Relaxed point defects in MgCdSe2 (P-4m2)

Each is one defect in a periodic cell, named by the atoms that it adds and removes. Nearby atoms may have rearranged, and its site needn't be the most stable one. Unless it was free, the lattice is the bulk crystal's, which may come from another functional.

Mg in place of one Se atom (Cd12Mg13Se23, charge +3, atomic moments summing to 0.3 μB), relaxed in r2SCAN+rVV10:
48
Lattice="-4.2628 -8.5257 -5.9816 4.2628 -8.5257 5.9816 -8.5257 4.2628 5.9816" pbc="T T T"
Cd -6.632 -6.528 -2.856
Se -2.191 -12.83 -1.542
Se -6.279 -4.252 -1.462
Se -2.218 -4.234 -1.479
Se -2.134 -8.673 -1.444
Se -6.375 -8.613 -1.413
Mg -4.251 -8.549 -0.014
Mg -8.517 -4.331 0.015
Mg -4.242 -4.282 0.214
Se -4.285 -10.69 1.36
Se -8.483 -6.462 1.371
Se -4.218 -6.468 1.428
Se -0.057 -6.463 1.383
Se -8.526 -2.186 1.388
Se -0.066 -2.183 1.386
Se -0.021 -10.795 1.5
Se -4.309 -2.133 1.487
Cd -10.663 -6.451 2.831
Mg 0.01 -12.988 2.891
Cd -6.438 -10.712 2.873
Cd -6.354 -6.467 2.94
Cd -2.325 -10.519 3.01
Cd -2.122 -6.417 3.024
Cd -2.17 -2.203 2.997
Cd -10.443 -2.277 3.111
Cd -6.436 -2.215 3.053
Se -6.294 -12.816 4.475
Se -6.326 -8.628 4.499
Se 2.128 -8.461 4.548
Se -6.431 -0.03 4.525
Se -2.113 -8.521 4.611
Se -6.43 -4.382 4.556
Se -2.121 -4.3 4.552
Mg -8.528 -8.134 5.483
Mg -8.462 3.865 5.638
Mg -4.266 -4.308 5.916
Mg 0.005 -4.273 5.935
Mg -4.293 -0.062 5.934
Mg -4.257 -8.554 5.994
Mg 0.019 -8.599 5.997
Mg -8.533 -4.292 5.957
Mg -8.503 -0.071 5.988
Se 0.059 -6.416 7.329
Se -4.282 -2.189 7.325
Se -4.204 -6.417 7.365
Cd -6.401 -2.149 8.833
Cd -2.066 -6.463 8.911
Cd -6.24 -6.246 8.928

Mg in place of one Se atom (Cd12Mg13Se23, charge -1, atomic moments summing to 0.4 μB), relaxed in r2SCAN+rVV10:
48
Lattice="-4.2628 -8.5257 -5.9816 4.2628 -8.5257 5.9816 -8.5257 4.2628 5.9816" pbc="T T T"
Mg -4.016 -8.037 -5.635
Cd -2.48 -6.365 -3.31
Cd -5.4 -6.422 -3.181
Cd -2.122 -10.599 -2.877
Se -6.321 -4.4 -1.472
Se -2.073 -8.452 -1.382
Se -6.333 -8.414 -1.447
Se -2.043 -4.315 -1.364
Se -2.092 -12.838 -1.278
Mg -8.43 -8.483 0.007
Mg -4.228 -8.53 -0.009
Mg -8.404 -4.274 0.018
Mg -4.221 -4.257 -0.019
Mg 0.009 -8.609 0.061
Mg -2.28 -14.943 0.315
Mg 0.247 -13.296 0.368
Se 0.033 -10.849 1.404
Se -4.3 -10.676 1.399
Se -4.295 -6.392 1.423
Se 0.036 -6.387 1.437
Se -4.284 -2.114 1.402
Se 0.087 -1.94 1.42
Se -8.521 -6.4 1.494
Se -8.489 -2.15 1.459
Cd -2.135 -10.846 2.921
Cd -2.144 -6.385 2.946
Cd -2.111 -1.933 2.901
Cd -6.398 -2.13 3.02
Cd 2.091 -10.731 3.071
Cd -6.363 -10.643 3.065
Cd -6.384 -6.397 3.056
Se -2.257 -8.617 4.371
Se -2.26 -4.155 4.375
Se -6.336 -12.765 4.639
Se -6.394 -8.525 4.631
Se -6.391 -4.256 4.614
Se -6.334 0.005 4.609
Se 2.169 -8.497 4.679
Mg -0.21 -8.641 5.838
Mg -0.21 -4.161 5.842
Mg -4.237 -8.557 6.017
Mg -4.248 -4.264 6.003
Mg -8.472 0.095 6.042
Se -0.404 -6.398 7.086
Se -4.208 -2.116 7.416
Se -4.3 -6.39 7.451
Cd -6.35 -2.135 8.955
Cd -2.195 -6.367 9.079

Mg in place of one Se atom (Cd12Mg13Se23, charge -3, atomic moments summing to 0.3 μB), relaxed in r2SCAN+rVV10:
48
Lattice="-4.2628 -8.5257 -5.9816 4.2628 -8.5257 5.9816 -8.5257 4.2628 5.9816" pbc="T T T"
Cd -3.239 -6.419 -4.257
Cd -2.172 -10.565 -2.774
Cd -5.499 -6.295 -2.598
Se -2.204 -8.272 -1.538
Se -2.162 -4.498 -1.507
Se -2.03 -12.851 -1.29
Se -6.425 -8.543 -1.198
Se -6.399 -4.13 -1.143
Mg -0.129 -8.451 -0.096
Mg -4.178 -8.542 0.018
Mg -12.471 -4.368 0.028
Mg -0.108 -4.31 -0.049
Mg -4.127 -4.163 0.028
Mg -8.599 -8.504 0.078
Mg -8.594 -4.144 0.122
Mg -1.59 -14.98 0.582
Se -0.004 -10.541 1.375
Se -4.203 -6.348 1.417
Se -4.211 -10.686 1.453
Se -8.613 -6.35 1.47
Se 0.018 -6.4 1.476
Se 0.057 -2.253 1.456
Se -8.836 -2.058 1.548
Se -4.208 -2.09 1.531
Cd -6.385 -6.258 2.879
Cd -6.549 -2.097 2.858
Cd -2.062 -10.765 3.023
Cd -6.394 -10.669 2.997
Cd -2.119 -6.387 3.044
Cd 2.066 -10.821 3.083
Cd 2.134 -6.461 3.055
Cd -2.039 -1.987 3.053
Se -6.239 -12.911 4.382
Se -6.258 -8.427 4.388
Se -6.437 -4.203 4.544
Se -2.108 -8.558 4.563
Se -2.137 -4.224 4.582
Se -6.43 -0.036 4.588
Se 2.248 -8.593 4.661
Mg -4.252 -8.589 6.002
Mg 0.011 -8.583 5.984
Mg -8.221 -8.469 6.029
Mg -4.309 -4.282 5.97
Mg -0.016 -4.287 6.013
Se -4.325 -6.416 7.381
Se 0.144 -6.447 7.385
Se -4.291 -2.164 7.43
Cd -2.105 -6.557 8.831

Cd in place of one Se atom (Cd13Mg12Se23, charge +2), relaxed in r2SCAN+rVV10:
48
Lattice="-4.2628 -8.5257 -5.9816 4.2628 -8.5257 5.9816 -8.5257 4.2628 5.9816" pbc="T T T"
Cd -6.57 -6.394 -2.753
Se -2.155 -12.812 -1.428
Se -6.389 -8.574 -1.406
Se -2.14 -8.589 -1.386
Se -6.383 -4.221 -1.39
Se -2.125 -4.192 -1.388
Mg -4.277 -8.511 0.033
Mg 0.009 -8.54 0.043
Mg -8.509 -4.293 0.043
Mg -4.26 -4.278 0.034
Cd -1.38 -14.915 0.54
Se -4.276 -10.651 1.412
Se -8.494 -6.427 1.426
Se -4.252 -6.394 1.422
Se -0.036 -6.389 1.405
Se -8.542 -2.125 1.4
Se -4.279 -2.138 1.415
Se -0.03 -10.643 1.494
Se -0.009 -2.137 1.479
Cd -6.411 -10.65 2.947
Cd -10.62 -6.369 2.934
Cd -2.205 -10.636 3.008
Cd -6.359 -6.378 2.989
Cd -2.14 -6.394 2.995
Cd -2.185 -2.155 2.988
Cd -6.387 -2.144 2.983
Cd -10.234 -2.131 3.325
Se -6.321 -12.775 4.527
Se -6.346 -8.54 4.532
Se -2.158 -4.267 4.541
Se -6.401 -0.007 4.548
Se -2.148 -8.519 4.555
Se 2.123 -8.504 4.55
Se -6.432 -4.264 4.556
Mg -8.462 -8.228 5.8
Mg -8.446 3.989 5.8
Mg -4.287 -4.251 5.943
Mg -0.052 -8.574 5.968
Mg -4.249 -8.494 5.99
Mg -0.071 -4.215 5.967
Mg -8.496 0.018 6.015
Mg -4.278 -0.019 5.976
Se -4.247 -6.365 7.39
Se 0.003 -6.394 7.367
Se -4.263 -2.142 7.383
Cd -6.365 -6.416 8.908
Cd -6.407 -2.131 8.863
Cd -2.161 -6.411 8.985

Cd in place of one Se atom (Cd13Mg12Se23, charge +4), relaxed in r2SCAN+rVV10:
48
Lattice="-4.2628 -8.5257 -5.9816 4.2628 -8.5257 5.9816 -8.5257 4.2628 5.9816" pbc="T T T"
Cd -6.906 -6.374 -2.52
Se -2.174 -12.72 -1.496
Se -6.353 -8.59 -1.423
Se -6.355 -4.181 -1.378
Se -2.085 -8.614 -1.308
Se -2.059 -4.158 -1.306
Cd -2.092 -14.885 -0.088
Mg -4.388 -12.607 0.008
Mg -8.476 -8.58 0.023
Mg -4.264 -8.492 0.04
Mg -4.238 -4.294 0.046
Mg 0.065 -8.498 0.116
Mg -8.435 -4.268 0.118
Se -8.393 -6.449 1.434
Se -4.205 -6.396 1.421
Se -4.284 -10.593 1.459
Se -0.069 -6.377 1.459
Se -4.297 -2.19 1.454
Se -0.013 -2.157 1.519
Se -8.563 -2.12 1.466
Se -0.037 -10.607 1.551
Cd -10.563 -6.072 2.746
Cd -6.388 -10.655 3.017
Cd -2.232 -10.606 3.037
Cd -6.254 -6.425 3.015
Cd -6.403 -2.199 3.015
Cd -2.217 -2.178 3
Cd -2.164 -6.404 3.054
Cd -10.141 -2.126 3.477
Se 2.138 -8.547 4.511
Se -6.25 -12.793 4.573
Se -6.34 -8.565 4.607
Se -2.145 -8.517 4.592
Se -6.429 -4.314 4.587
Se -2.156 -4.267 4.555
Se -6.34 -0.056 4.588
Mg -8.481 -7.768 5.51
Mg -8.428 3.641 5.572
Mg -4.279 -4.252 5.934
Mg -0.085 -8.691 5.993
Mg -4.224 -8.519 6.038
Mg -8.416 -0.007 6.072
Se -4.157 -6.358 7.395
Se 0.007 -6.385 7.358
Se -4.176 -2.171 7.394
Cd -6.32 -6.688 8.742
Cd -6.366 -2.115 8.691
Cd -2.201 -6.451 9.101

Cd in place of one Se atom (Cd13Mg12Se23, charge -2), loosely relaxed in r2SCAN+rVV10:
48
Lattice="-4.2628 -8.5257 -5.9816 4.2628 -8.5257 5.9816 -8.5257 4.2628 5.9816" pbc="T T T"
Cd -3.008 -5.759 -3.447
Cd -2.154 -10.591 -2.823
Cd -5.777 -6.344 -2.367
Se -2.227 -8.275 -1.603
Se -2.012 -12.851 -1.403
Se -2.163 -4.197 -1.308
Se -6.448 -8.65 -1.102
Se -6.477 -4.061 -1.114
Mg -0.139 -8.471 -0.145
Mg -4.171 -12.861 0.022
Mg -4.166 -8.531 0.026
Mg -0.024 -4.251 0.032
Mg -4.239 -4.09 0.125
Mg -8.678 -4.143 0.161
Cd -0.93 -15.299 1.03
Se -0.16 -10.681 1.173
Se -4.176 -10.695 1.419
Se -0.009 -6.409 1.404
Se -4.214 -6.331 1.415
Se 0.043 -2.114 1.443
Se -8.605 -6.37 1.459
Se -8.787 -2.043 1.582
Se -4.264 -1.993 1.574
Cd -6.381 -10.691 2.883
Cd -6.395 -6.32 2.897
Cd -6.55 -2.096 2.942
Cd -2.06 -10.704 3.022
Cd 2.095 -6.457 3.03
Cd -2.109 -6.383 3.023
Cd -2.068 -2.007 3.043
Se 1.976 -8.797 4.222
Se -6.355 -12.844 4.44
Se -6.228 -8.508 4.364
Se -6.422 -4.242 4.541
Se -2.034 -8.529 4.572
Se -2.067 -4.235 4.571
Se -6.444 0.038 4.556
Mg -4.26 -4.305 5.933
Mg -8.199 -8.711 5.971
Mg -4.201 -8.628 5.952
Mg 0.142 -8.476 5.999
Mg -4.39 -0.014 6.074
Se -4.248 -6.458 7.325
Se -4.325 -2.204 7.405
Se 0.241 -6.4 7.486
Cd -6.542 -6.701 8.671
Cd -2.026 -6.445 8.803
Mg -4.365 -4.563 11.524

Cd in place of one Se atom (Cd13Mg12Se23, charge -4), relaxed in r2SCAN+rVV10:
48
Lattice="-4.2628 -8.5257 -5.9816 4.2628 -8.5257 5.9816 -8.5257 4.2628 5.9816" pbc="T T T"
Cd -3.014 -5.592 -3.483
Cd -2.116 -10.521 -2.736
Cd -5.71 -6.328 -2.722
Se -2.243 -8.157 -1.604
Se -1.952 -12.793 -1.34
Se -6.428 -8.546 -1.228
Se -2.123 -4.294 -1.169
Se -6.452 -4.153 -1.18
Mg -0.166 -8.257 -0.154
Mg -4.176 -8.522 0
Mg -4.106 -12.85 0.055
Mg 0.03 -4.289 0.117
Mg -8.644 -4.196 0.118
Mg -4.253 -4.168 0.133
Cd -0.494 -15.18 0.648
Se -0.292 -10.327 1.263
Se -4.262 -10.678 1.442
Se -8.576 -6.377 1.478
Se -4.185 -6.37 1.478
Se 0.09 -2.172 1.496
Se 0.112 -6.37 1.562
Se -8.837 -2.108 1.558
Se -4.253 -2.061 1.579
Cd -6.375 -6.311 2.932
Cd -6.57 -2.097 2.921
Cd -6.43 -10.715 3.011
Cd -2.161 -10.659 3.093
Cd -2.056 -6.402 3.079
Cd -2.041 -2.062 3.073
Cd 2.222 -6.552 3.27
Se 2.012 -9.012 4.214
Se -6.286 -12.975 4.386
Se -6.271 -8.474 4.432
Se -2.046 -4.252 4.647
Se -6.417 -4.223 4.572
Se -6.414 -0.003 4.589
Se -2.074 -8.523 4.686
Mg -4.264 -8.598 6.04
Mg 0.185 -8.569 5.961
Mg -4.255 -4.309 5.985
Mg -8.226 -8.27 6.118
Mg -4.326 -0.015 6.072
Se 0.437 -6.464 7.425
Se -4.179 -6.438 7.399
Se -4.319 -2.195 7.443
Cd -6.592 -6.984 8.547
Cd -1.848 -6.566 8.735
Mg -4.31 -4.756 11.509

Cd in place of one Se atom (Cd13Mg12Se23, charge +3, atomic moments summing to 0.4 μB), relaxed in r2SCAN+rVV10:
48
Lattice="-4.2628 -8.5257 -5.9816 4.2628 -8.5257 5.9816 -8.5257 4.2628 5.9816" pbc="T T T"
Cd -6.726 -6.379 -2.686
Se -2.17 -12.81 -1.447
Se -6.366 -8.572 -1.427
Se -6.372 -4.206 -1.392
Se -2.099 -4.183 -1.354
Se -2.114 -8.609 -1.35
Mg -4.27 -8.5 0.035
Mg -4.252 -4.287 0.04
Mg 0.033 -8.526 0.074
Mg -8.473 -4.293 0.082
Cd -1.693 -14.901 0.299
Se -4.279 -10.631 1.421
Se -8.446 -6.446 1.441
Se -4.241 -6.396 1.424
Se -0.056 -6.378 1.412
Se -4.289 -2.154 1.421
Se -8.535 -2.132 1.433
Se -0.028 -10.621 1.537
Se -0.014 -2.141 1.494
Cd -10.595 -6.271 2.866
Cd -6.4 -10.654 2.966
Cd -2.226 -10.619 3.023
Cd -6.311 -6.402 3.015
Cd -2.15 -6.397 3.01
Cd -6.383 -2.174 3.007
Cd -2.206 -2.161 2.987
Cd -10.172 -2.137 3.4
Se -6.282 -12.776 4.548
Se 2.119 -8.489 4.535
Se -2.166 -4.265 4.536
Se -6.34 -8.562 4.571
Se -2.166 -8.512 4.567
Se -6.424 -4.289 4.58
Se -6.365 -0.029 4.567
Mg -8.48 -8.022 5.677
Mg -8.442 3.852 5.696
Mg -4.278 -4.252 5.948
Mg -0.081 -8.625 5.961
Mg -4.245 -8.507 6.031
Mg -0.104 -4.158 5.96
Mg -8.462 0.018 6.029
Mg -4.238 -0.03 5.984
Se -0.006 -6.39 7.327
Se -4.194 -6.358 7.406
Se -4.228 -2.15 7.386
Cd -6.4 -2.125 8.778
Cd -6.331 -6.505 8.865
Cd -2.159 -6.428 9.047

Cd in place of one Se atom (Cd13Mg12Se23, charge +1, atomic moments summing to 0.5 μB), loosely relaxed in r2SCAN+rVV10:
48
Lattice="-4.2628 -8.5257 -5.9816 4.2628 -8.5257 5.9816 -8.5257 4.2628 5.9816" pbc="T T T"
Cd -2.527 -6.217 -3.484
Cd -2.076 -10.644 -2.893
Cd -6.734 -6.448 -2.743
Se -2.202 -8.343 -1.633
Se -2.167 -4.307 -1.526
Se -6.381 -4.252 -1.391
Se -1.989 -12.857 -1.267
Se -6.417 -8.603 -1.341
Mg -0.098 -8.417 -0.122
Mg -0.062 -4.359 -0.052
Mg -4.258 -12.771 0.022
Mg -4.202 -8.508 -0.038
Mg -4.211 -4.254 -0.008
Mg -8.496 -4.241 0.075
Cd -0.836 -14.985 1.016
Se -4.243 -10.63 1.402
Se -8.531 -6.41 1.45
Se -4.21 -6.387 1.392
Se -8.562 -2.111 1.44
Se -4.286 -2.148 1.441
Se -0.039 -10.486 1.452
Se 0.002 -6.407 1.459
Se 0.027 -2.299 1.525
Cd -6.402 -10.654 2.929
Cd -6.333 -6.338 2.922
Cd -2.181 -10.649 3.026
Cd 2.084 -10.64 3.017
Cd -2.136 -6.398 3.016
Cd -6.446 -2.134 2.994
Cd -2.181 -2.148 3.001
Se -6.309 -12.781 4.531
Se -6.253 -8.509 4.467
Se -2.072 -8.524 4.578
Se -6.418 -4.265 4.551
Se -2.113 -4.268 4.576
Se -6.419 0 4.57
Se 2.215 -8.483 4.661
Mg -8.375 3.748 5.787
Mg -8.263 -8.157 5.884
Mg -4.194 -8.538 5.996
Mg 0.018 -8.548 6.035
Mg -4.275 -4.28 5.954
Mg -4.309 -0.021 6.024
Se -4.35 -6.392 7.396
Se -0.139 -6.386 7.409
Se -4.278 -2.166 7.402
Cd -2.254 -6.424 8.96
Cd -6.379 -2.126 8.961

One interstitial Cd atom (Cd25Mg24Se48, charge +2), relaxed in r2SCAN+rVV10:
97
Lattice="8.5257 0 -11.9632 4.2628 12.7885 -5.9816 8.5257 4.2628 11.9632" pbc="T T T"
Se 10.677 8.524 -13.364
Se 14.937 12.734 -13.357
Se 10.689 12.759 -13.374
Mg 12.818 8.541 -11.952
Mg 12.807 12.783 -11.928
Se 8.48 2.13 -10.515
Se 8.529 6.435 -10.512
Se 12.8 6.43 -10.507
Se 8.575 10.664 -10.544
Se 12.809 10.655 -10.533
Se 17.049 14.918 -10.547
Cd 10.666 6.435 -8.96
Cd 10.701 10.645 -8.962
Cd 14.937 10.668 -8.962
Cd 10.667 2.132 -8.764
Se 6.423 4.289 -7.394
Se 10.666 4.32 -7.378
Se 6.412 8.531 -7.384
Se 10.666 8.54 -7.389
Se 14.917 8.543 -7.395
Se 6.405 12.74 -7.435
Se 10.706 12.794 -7.422
Se 14.932 12.799 -7.409
Mg 8.55 8.515 -5.971
Mg 12.796 8.535 -5.975
Mg 8.655 12.674 -5.977
Mg 12.824 12.782 -5.98
Mg 17.053 12.798 -6
Mg 21.203 16.931 -5.987
Mg 8.538 4.268 -5.947
Mg 12.798 4.27 -5.946
Se 4.327 2.131 -4.585
Se 8.55 2.132 -4.562
Se 4.309 6.386 -4.565
Se 8.538 6.398 -4.556
Se 12.773 6.406 -4.561
Se 12.786 10.664 -4.562
Se 17.025 10.655 -4.572
Se 12.807 14.921 -4.571
Se 17.059 14.913 -4.558
Se 4.271 10.616 -4.532
Se 8.54 10.626 -4.527
Cd 19.188 10.853 -3.145
Cd 6.442 2.137 -2.991
Cd 10.671 2.139 -2.982
Cd 6.433 6.416 -2.982
Cd 10.658 6.397 -2.977
Cd 14.879 6.401 -2.994
Cd 6.408 10.621 -2.979
Cd 10.687 10.622 -2.978
Cd 14.899 10.685 -2.997
Cd 14.941 14.921 -2.989
Cd 19.171 14.906 -2.995
Cd 10.868 14.916 -2.838
Se 14.889 4.259 -1.453
Se 2.136 4.322 -1.448
Se 6.441 4.268 -1.44
Se 10.664 4.266 -1.422
Se 6.409 8.518 -1.404
Se 10.655 8.516 -1.407
Se 14.882 8.539 -1.448
Se 10.656 12.753 -1.408
Se 14.924 12.798 -1.419
Cd 2.145 2.135 0.004
Mg 12.777 4.246 0
Mg 8.556 4.276 0.008
Mg 4.389 4.383 0.005
Mg 8.536 8.522 0.019
Mg 12.773 8.535 0.008
Mg 16.934 8.645 -0.001
Mg 8.543 12.773 0.04
Mg 12.799 12.767 0.004
Mg 17.054 12.797 -0.015
Mg 17.058 17.04 -0.019
Se 8.53 6.391 1.429
Se 12.783 6.389 1.407
Se 8.534 10.646 1.436
Se 12.79 10.654 1.435
Se 12.762 14.927 1.405
Se 4.328 2.133 1.457
Cd 14.928 14.731 2.84
Cd 6.423 6.432 3.002
Cd 10.647 6.398 2.993
Cd 10.656 10.657 2.996
Cd 14.905 10.67 2.992
Cd 10.636 14.897 2.985
Cd 14.731 6.391 3.128
Se 6.386 4.297 4.57
Se 10.667 4.266 4.555
Se 10.669 8.524 4.558
Se 10.665 12.786 4.56
Mg 8.529 8.538 5.95
Mg 8.538 4.269 5.964
Mg 12.793 8.535 5.961
Mg 12.789 12.779 5.965
Se 8.473 6.404 7.383
Cd 10.662 6.404 8.768

One Cd vacancy (Cd23Mg24Se48, charge -2), relaxed in r2SCAN+rVV10:
95
Lattice="8.5257 0 -11.9632 4.2628 12.7885 -5.9816 8.5257 4.2628 11.9632" pbc="T T T"
Cd 10.69 10.687 -14.941
Se 14.921 12.984 -13.482
Se 10.656 8.536 -13.385
Se 10.666 12.814 -13.378
Mg 12.796 8.513 -11.952
Mg 12.888 12.798 -12.038
Mg 8.538 0.096 -11.876
Mg 8.538 4.161 -11.877
Mg 8.531 8.504 -11.947
Se 12.773 10.668 -10.554
Se 8.544 6.383 -10.54
Se 12.759 6.387 -10.544
Se 8.516 10.656 -10.549
Se 17.057 14.918 -10.55
Se 8.729 2.129 -10.432
Cd 6.559 2.134 -9.055
Cd 6.424 6.374 -8.966
Cd 6.392 10.674 -8.959
Cd 10.652 10.652 -8.97
Cd 14.903 10.658 -8.993
Cd 10.653 6.239 -8.878
Se 10.658 4.068 -7.502
Se 6.405 4.247 -7.4
Se 6.393 8.523 -7.407
Se 10.651 8.507 -7.424
Se 14.915 8.524 -7.413
Se 6.395 12.784 -7.39
Se 10.641 12.783 -7.399
Se 14.916 12.793 -7.408
Mg 8.625 4.259 -6.057
Mg 12.691 4.258 -6.057
Mg 4.284 0.004 -5.988
Mg 4.288 4.259 -5.989
Mg 4.272 8.547 -5.965
Mg 8.533 8.54 -5.975
Mg 12.771 8.52 -5.986
Mg 12.776 12.798 -5.981
Mg 17.048 12.794 -5.98
Mg 8.521 12.882 -5.903
Se 4.258 2.132 -4.553
Se 8.512 2.134 -4.566
Se 4.259 6.395 -4.565
Se 8.516 6.386 -4.572
Se 12.793 6.384 -4.562
Se 4.282 10.664 -4.554
Se 8.498 10.662 -4.561
Se 12.781 10.657 -4.555
Se 17.053 10.659 -4.557
Se 12.761 14.919 -4.54
Se 17.055 14.921 -4.546
Cd 2.137 2.129 -2.959
Cd 6.408 2.131 -2.985
Cd 10.653 2.136 -3.027
Cd 2.141 6.382 -2.969
Cd 6.397 6.402 -2.985
Cd 10.648 6.399 -3.008
Cd 14.915 6.388 -2.978
Cd 14.915 10.649 -2.981
Cd 10.619 10.69 -2.994
Cd 14.902 14.922 -2.994
Cd 6.392 10.812 -2.894
Se 2.133 4.267 -1.41
Se 6.381 4.269 -1.417
Se 10.659 4.263 -1.425
Se 14.938 4.259 -1.405
Se 6.389 8.547 -1.438
Se 10.657 8.533 -1.426
Se 14.936 8.526 -1.41
Se 10.647 12.813 -1.423
Se 14.921 12.792 -1.416
Mg 8.429 12.793 -0.077
Mg 8.518 4.252 0
Mg 12.796 4.272 0.006
Mg 8.511 8.526 -0.004
Mg 12.793 8.515 0.005
Mg 12.766 12.788 -0.012
Mg 4.26 4.166 0.077
Se 8.519 6.392 1.431
Se 12.813 6.394 1.447
Se 8.524 10.666 1.418
Se 12.796 10.658 1.428
Se 12.79 14.916 1.421
Se 4.06 2.13 1.516
Cd 6.225 2.134 2.898
Cd 6.353 6.363 2.986
Cd 10.668 6.393 2.987
Cd 10.652 10.666 2.986
Cd 10.64 14.934 2.984
Se 6.384 4.243 4.559
Se 10.656 4.265 4.57
Se 10.658 8.53 4.565
Se 10.661 12.793 4.566
Mg 8.502 4.26 5.971
Mg 8.519 8.522 5.981
Se 8.531 6.392 7.409
